Relaxed structures from a DFT study of SiH3SiH adsorbed on Mo/Si-terminated tetragonal MoSi2(110)

They can include metastable forms and reference structures, such as a clean host or a free molecule. Learned potentials proposed many of the starting structures, and made any amorphous part.

A slab (H4Mo28Si58), relaxed in rev-vdW-DF2 with the first 42 atoms held:
90
Lattice="12.0174 0 0 -6.0044 10.4182 0 0 0 22.5" pbc="T T F"
Si 10.746 0.245 6
Mo 8.155 0.744 6
Si 5.564 1.243 6
Si 3.021 1.733 6
Mo 0.43 2.232 6
Si 9.857 2.732 6
Si 7.314 3.222 6
Mo 4.723 3.721 6
Si 2.132 4.22 6
Si -0.411 4.71 6
Mo -3.002 5.209 6
Si 6.424 5.708 6
Si 3.881 6.198 6
Mo 1.29 6.697 6
Si -1.301 7.197 6
Si -3.844 7.686 6
Mo 5.583 8.186 6
Si 2.992 8.685 6
Si 0.449 9.175 6
Mo -2.142 9.674 6
Si -4.733 10.173 6
Mo 0 0 8.274
Si 9.426 0.499 8.274
Si 6.884 0.989 8.274
Mo 4.293 1.488 8.274
Si 1.702 1.988 8.274
Si -0.841 2.477 8.274
Mo 8.585 2.977 8.274
Si 5.994 3.476 8.274
Si 3.451 3.966 8.274
Mo 0.86 4.465 8.274
Si -1.731 4.964 8.274
Si 7.744 5.454 8.274
Mo 5.153 5.953 8.274
Si 2.562 6.452 8.274
Si 0.019 6.942 8.274
Mo -2.572 7.441 8.274
Si 6.854 7.941 8.274
Si 4.312 8.431 8.274
Mo 1.721 8.93 8.274
Si -0.871 9.429 8.274
Si -3.413 9.919 8.274
Si 5.571 1.238 10.535
Mo 0.427 2.235 10.517
Mo 4.718 3.7 10.537
Mo -3.001 5.213 10.502
Mo 1.293 6.698 10.519
Mo 5.587 8.184 10.514
Mo -2.144 9.691 10.533
Si 10.752 0.24 10.558
Mo 8.163 0.733 10.554
Si 3.008 1.736 10.554
Si 9.858 2.736 10.577
Si 7.318 3.227 10.572
Si 2.133 4.221 10.571
Si -0.416 4.71 10.563
Si 6.423 5.708 10.562
Si 3.878 6.199 10.573
Si -1.298 7.192 10.571
Si -3.844 7.683 10.564
Si 3.006 8.677 10.57
Si 0.439 9.168 10.567
Si -4.728 10.17 10.569
Mo 0.02 0 12.709
Mo 8.574 2.981 12.729
Mo 0.86 4.466 12.713
Mo 5.154 5.959 12.718
Mo -2.58 7.421 12.717
Si 6.832 1.012 12.818
Mo 4.298 1.486 12.81
Si 1.674 1.992 12.817
Si -0.813 2.478 12.835
Si 5.979 3.525 12.832
Si 3.469 3.98 12.839
Si -1.761 4.949 12.803
Si 7.76 5.446 12.796
Si 2.525 6.476 12.839
Si 0.051 6.929 12.836
Si 6.831 7.946 12.816
Si 4.347 8.438 12.831
Mo 1.704 8.948 12.755
Si -0.912 9.38 12.817
Si -3.395 9.896 12.848
Si 9.494 0.527 12.864
H 3.912 1.593 14.582
H 1.689 9.143 14.6
Si 8.065 0.414 14.799
Si 5.584 1.22 15.016
H 5.269 0.04 15.89
H 5.845 2.431 15.858

A slab (H4Mo28Si58), relaxed in rev-vdW-DF2 with the first 42 atoms held:
90
Lattice="12.0174 0 0 -6.0044 10.4182 0 0 0 22.5" pbc="T T F"
Si 10.746 0.245 6
Mo 8.155 0.744 6
Si 5.564 1.243 6
Si 3.021 1.733 6
Mo 0.43 2.232 6
Si 9.857 2.732 6
Si 7.314 3.222 6
Mo 4.723 3.721 6
Si 2.132 4.22 6
Si -0.411 4.71 6
Mo -3.002 5.209 6
Si 6.424 5.708 6
Si 3.881 6.198 6
Mo 1.29 6.697 6
Si -1.301 7.197 6
Si -3.844 7.686 6
Mo 5.583 8.186 6
Si 2.992 8.685 6
Si 0.449 9.175 6
Mo -2.142 9.674 6
Si -4.733 10.173 6
Mo 0 0 8.274
Si 9.426 0.499 8.274
Si 6.884 0.989 8.274
Mo 4.293 1.488 8.274
Si 1.702 1.988 8.274
Si -0.841 2.477 8.274
Mo 8.585 2.977 8.274
Si 5.994 3.476 8.274
Si 3.451 3.966 8.274
Mo 0.86 4.465 8.274
Si -1.731 4.964 8.274
Si 7.744 5.454 8.274
Mo 5.153 5.953 8.274
Si 2.562 6.452 8.274
Si 0.019 6.942 8.274
Mo -2.572 7.441 8.274
Si 6.854 7.941 8.274
Si 4.312 8.431 8.274
Mo 1.721 8.93 8.274
Si -0.871 9.429 8.274
Si -3.413 9.919 8.274
Mo 8.155 0.746 10.53
Mo 0.424 2.231 10.509
Mo -2.998 5.212 10.513
Mo 1.287 6.687 10.507
Mo 5.583 8.176 10.524
Mo -2.138 9.688 10.532
Si 10.744 0.243 10.568
Si 5.584 1.241 10.594
Si 3.011 1.732 10.567
Si 9.859 2.729 10.575
Si 7.332 3.218 10.554
Mo 4.725 3.729 10.563
Si 2.121 4.216 10.563
Si -0.42 4.708 10.56
Si 6.446 5.721 10.551
Si 3.867 6.2 10.559
Si -1.297 7.199 10.559
Si -3.842 7.697 10.569
Si 2.993 8.675 10.559
Si 0.449 9.169 10.569
Si -4.73 10.172 10.572
Mo 8.575 2.994 12.732
Mo 0.838 4.447 12.71
Mo -2.561 7.45 12.705
Mo 1.74 8.893 12.709
Mo 6.009 10.411 12.717
Si 9.436 0.49 12.841
Mo 4.292 1.478 12.788
Si 1.665 1.968 12.832
Si -0.833 2.466 12.813
Si 6.049 3.587 12.764
Si 3.379 3.959 12.812
Si -1.751 4.97 12.826
Si 7.812 5.49 12.828
Mo 5.139 5.965 12.777
Si 2.518 6.442 12.828
Si 0.036 6.923 12.815
Si 6.843 7.971 12.834
Si 4.329 8.447 12.809
Si -0.878 9.411 12.839
Si 6.971 0.862 12.913
Si -3.377 9.916 12.852
H 4.942 6.334 14.549
H 4.269 1.762 14.585
Si 6.046 2.169 14.656
Si 5.504 4.719 14.953
H 6.705 5.09 15.768
H 4.363 4.334 15.851

A slab (H4Mo28Si58), relaxed in rev-vdW-DF2 with the first 42 atoms held:
90
Lattice="12.0174 0 0 -6.0044 10.4182 0 0 0 22.5" pbc="T T F"
Si 10.746 0.245 6
Mo 8.155 0.744 6
Si 5.564 1.243 6
Si 3.021 1.733 6
Mo 0.43 2.232 6
Si 9.857 2.732 6
Si 7.314 3.222 6
Mo 4.723 3.721 6
Si 2.132 4.22 6
Si -0.411 4.71 6
Mo -3.002 5.209 6
Si 6.424 5.708 6
Si 3.881 6.198 6
Mo 1.29 6.697 6
Si -1.301 7.197 6
Si -3.844 7.686 6
Mo 5.583 8.186 6
Si 2.992 8.685 6
Si 0.449 9.175 6
Mo -2.142 9.674 6
Si -4.733 10.173 6
Mo 0 0 8.274
Si 9.426 0.499 8.274
Si 6.884 0.989 8.274
Mo 4.293 1.488 8.274
Si 1.702 1.988 8.274
Si -0.841 2.477 8.274
Mo 8.585 2.977 8.274
Si 5.994 3.476 8.274
Si 3.451 3.966 8.274
Mo 0.86 4.465 8.274
Si -1.731 4.964 8.274
Si 7.744 5.454 8.274
Mo 5.153 5.953 8.274
Si 2.562 6.452 8.274
Si 0.019 6.942 8.274
Mo -2.572 7.441 8.274
Si 6.854 7.941 8.274
Si 4.312 8.431 8.274
Mo 1.721 8.93 8.274
Si -0.871 9.429 8.274
Si -3.413 9.919 8.274
Mo 8.161 0.762 10.542
Mo 0.441 2.236 10.543
Si 9.857 2.736 10.518
Mo 4.723 3.725 10.517
Mo 9.007 5.194 10.539
Mo 1.29 6.695 10.518
Mo 5.585 8.183 10.51
Mo -2.14 9.675 10.509
Si 10.748 0.234 10.574
Si 5.568 1.243 10.569
Si 3.03 1.735 10.553
Si 7.299 3.228 10.556
Si 2.142 4.226 10.572
Si -0.413 4.714 10.575
Si 6.423 5.711 10.577
Si 3.877 6.2 10.574
Si -1.301 7.199 10.564
Si -3.844 7.69 10.564
Si 2.991 8.681 10.565
Si 0.449 9.174 10.565
Si -4.73 10.169 10.572
Mo 0 0.004 12.727
Mo 4.304 1.489 12.708
Mo 5.15 5.962 12.722
Mo -2.572 7.454 12.715
Mo 1.714 8.913 12.716
Si 6.894 0.97 12.841
Si 1.739 1.968 12.813
Si -0.94 2.398 12.768
Mo 8.591 2.98 12.806
Si 5.959 3.486 12.827
Si 3.473 3.96 12.842
Mo 0.837 4.442 12.753
Si -1.743 5.003 12.831
Si 2.519 6.429 12.841
Si 0.037 6.942 12.819
Si 6.835 7.951 12.811
Si 4.335 8.425 12.813
Si -0.896 9.435 12.814
Si -3.384 9.921 12.825
Si 9.376 0.444 12.855
Si 7.762 5.468 12.852
H 8.113 2.969 14.547
Si 0.315 2.961 14.72
Si 9.811 2.8 15.064
H 9.653 1.528 15.848
H 0.938 2.075 15.773
H 9.728 3.951 16.031

A slab (H4Mo28Si58), relaxed in rev-vdW-DF2 with the first 42 atoms held:
90
Lattice="12.0174 0 0 -6.0044 10.4182 0 0 0 22.5" pbc="T T F"
Si 10.746 0.245 6
Mo 8.155 0.744 6
Si 5.564 1.243 6
Si 3.021 1.733 6
Mo 0.43 2.232 6
Si 9.857 2.732 6
Si 7.314 3.222 6
Mo 4.723 3.721 6
Si 2.132 4.22 6
Si -0.411 4.71 6
Mo -3.002 5.209 6
Si 6.424 5.708 6
Si 3.881 6.198 6
Mo 1.29 6.697 6
Si -1.301 7.197 6
Si -3.844 7.686 6
Mo 5.583 8.186 6
Si 2.992 8.685 6
Si 0.449 9.175 6
Mo -2.142 9.674 6
Si -4.733 10.173 6
Mo 0 0 8.274
Si 9.426 0.499 8.274
Si 6.884 0.989 8.274
Mo 4.293 1.488 8.274
Si 1.702 1.988 8.274
Si -0.841 2.477 8.274
Mo 8.585 2.977 8.274
Si 5.994 3.476 8.274
Si 3.451 3.966 8.274
Mo 0.86 4.465 8.274
Si -1.731 4.964 8.274
Si 7.744 5.454 8.274
Mo 5.153 5.953 8.274
Si 2.562 6.452 8.274
Si 0.019 6.942 8.274
Mo -2.572 7.441 8.274
Si 6.854 7.941 8.274
Si 4.312 8.431 8.274
Mo 1.721 8.93 8.274
Si -0.871 9.429 8.274
Si -3.413 9.919 8.274
Mo 8.153 0.743 10.52
Mo 4.725 3.72 10.505
Mo 9.009 5.213 10.505
Mo 1.288 6.699 10.509
Mo 5.587 8.191 10.521
Mo -2.133 9.672 10.504
Si 10.737 0.248 10.574
Si 5.572 1.24 10.564
Si 3.027 1.731 10.565
Mo 0.421 2.233 10.58
Si 9.851 2.741 10.576
Si 7.301 3.226 10.56
Si 2.139 4.219 10.575
Si -0.415 4.712 10.583
Si 6.424 5.708 10.565
Si 3.879 6.2 10.562
Si -1.294 7.194 10.566
Si -3.845 7.691 10.564
Si 2.997 8.682 10.57
Si 0.45 9.172 10.569
Si -4.716 10.169 10.565
Mo 4.308 1.479 12.712
Mo 8.566 2.998 12.71
Mo 5.145 5.962 12.713
Mo -2.574 7.441 12.71
Mo 1.724 8.914 12.72
Si 9.373 0.479 12.847
Si 6.916 0.993 12.834
Si 1.757 1.988 12.84
Si 5.959 3.479 12.827
Si 3.5 3.954 12.828
Mo 0.878 4.474 12.774
Si -1.769 4.985 12.812
Si 7.761 5.458 12.812
Si 2.528 6.435 12.804
Si 0.043 6.934 12.837
Si 6.838 7.905 12.82
Si 4.346 8.419 12.821
Si -0.894 9.413 12.812
Si -3.361 9.904 12.817
Mo -5.974 10.399 12.77
Si -0.972 2.396 12.924
H 5.991 9.881 14.488
Si 0.101 3.295 14.869
Si 0.316 0.979 15.262
H -0.893 3.949 15.812
H 1.591 0.538 15.928
H 11.219 0.66 16.222
